Relaxed crystal structures

Zn3Al24O40 (Cm), relaxed in r2SCAN:
{"group": "Cm", "cell": {"a": 9.741, "b": 5.664, "c": 23.031, "beta": 98.09}, "sites": [["Zn", "2a", 0.0005, 0, -0.0002], ["Zn", "2a", 0.1987, 0, 0.6039], ["Zn", "2a", 0.4011, 0, 0.1989], ["Al", "2a", 0.05, 0, 0.1443], ["Al", "2a", 0.1179, 0, 0.8685], ["Al", "2a", 0.1368, 0, 0.3785], ["Al", "2a", 0.2482, 0, 0.7448], ["Al", "2a", 0.3258, 0, 0.9746], ["Al", "2a", 0.4552, 0, 0.3487], ["Al", "2a", 0.5205, 0, 0.5755], ["Al", "2a", 0.5282, 0, 0.0763], ["Al", "2a", 0.6003, 0, 0.8017], ["Al", "2a", 0.65, 0, 0.9468], ["Al", "2a", 0.7276, 0, 0.6787], ["Al", "2a", 0.7944, 0, 0.4018], ["Al", "2a", 0.8548, 0, 0.5507], ["Al", "2a", 0.9242, 0, 0.2728], ["Al", "4b", 0.069, 0.2583, 0.4725], ["Al", "4b", 0.1771, 0.2539, 0.2721], ["Al", "4b", 0.2764, 0.2517, 0.0762], ["Al", "4b", 0.3755, 0.2579, 0.8686], ["Al", "4b", 0.4751, 0.253, 0.6787], ["O", "2a", 0.0709, 0, 0.7177], ["O", "2a", 0.0791, 0, 0.2277], ["O", "2a", 0.1539, 0, 0.5173], ["O", "2a", 0.196, 0, 0.0258], ["O", "2a", 0.2667, 0, 0.3239], ["O", "2a", 0.2758, 0, 0.8266], ["O", "2a", 0.3735, 0, 0.1168], ["O", "2a", 0.3947, 0, 0.6284], ["O", "2a", 0.4626, 0, 0.922], ["O", "2a", 0.4837, 0, 0.4255], ["O", "2a", 0.5733, 0, 0.7235], ["O", "2a", 0.5897, 0, 0.2335], ["O", "2a", 0.6671, 0, 0.5226], ["O", "2a", 0.677, 0, 0.0264], ["O", "2a", 0.7761, 0, 0.3229], ["O", "2a", 0.7761, 0, 0.8299], ["O", "2a", 0.8722, 0, 0.1163], ["O", "2a", 0.8756, 0, 0.6296], ["O", "2a", 0.9714, 0, 0.9133], ["O", "2a", 0.9808, 0, 0.4245], ["O", "4b", 0.0271, 0.2507, 0.8298], ["O", "4b", 0.033, 0.2291, 0.3227], ["O", "4b", 0.1158, 0.2837, 0.629], ["O", "4b", 0.1243, 0.2524, 0.1165], ["O", "4b", 0.2082, 0.2476, 0.4232], ["O", "4b", 0.2308, 0.2314, 0.9221], ["O", "4b", 0.323, 0.2522, 0.718], ["O", "4b", 0.3255, 0.2651, 0.2337], ["O", "4b", 0.4168, 0.2198, 0.0256], ["O", "4b", 0.4436, 0.2504, 0.5271]]}

Ca3ZnO (Imma), relaxed in r2SCAN:
{"group": "Imma", "cell": {"a": 6.793, "b": 9.576, "c": 6.802}, "sites": [["Ca", "4e", 0, 0.25, 0.0336], ["Ca", "8g", 0.25, 0.5169, 0.25], ["Zn", "4e", 0, 0.25, 0.5004], ["O", "4a", 0, 0, 0]]}
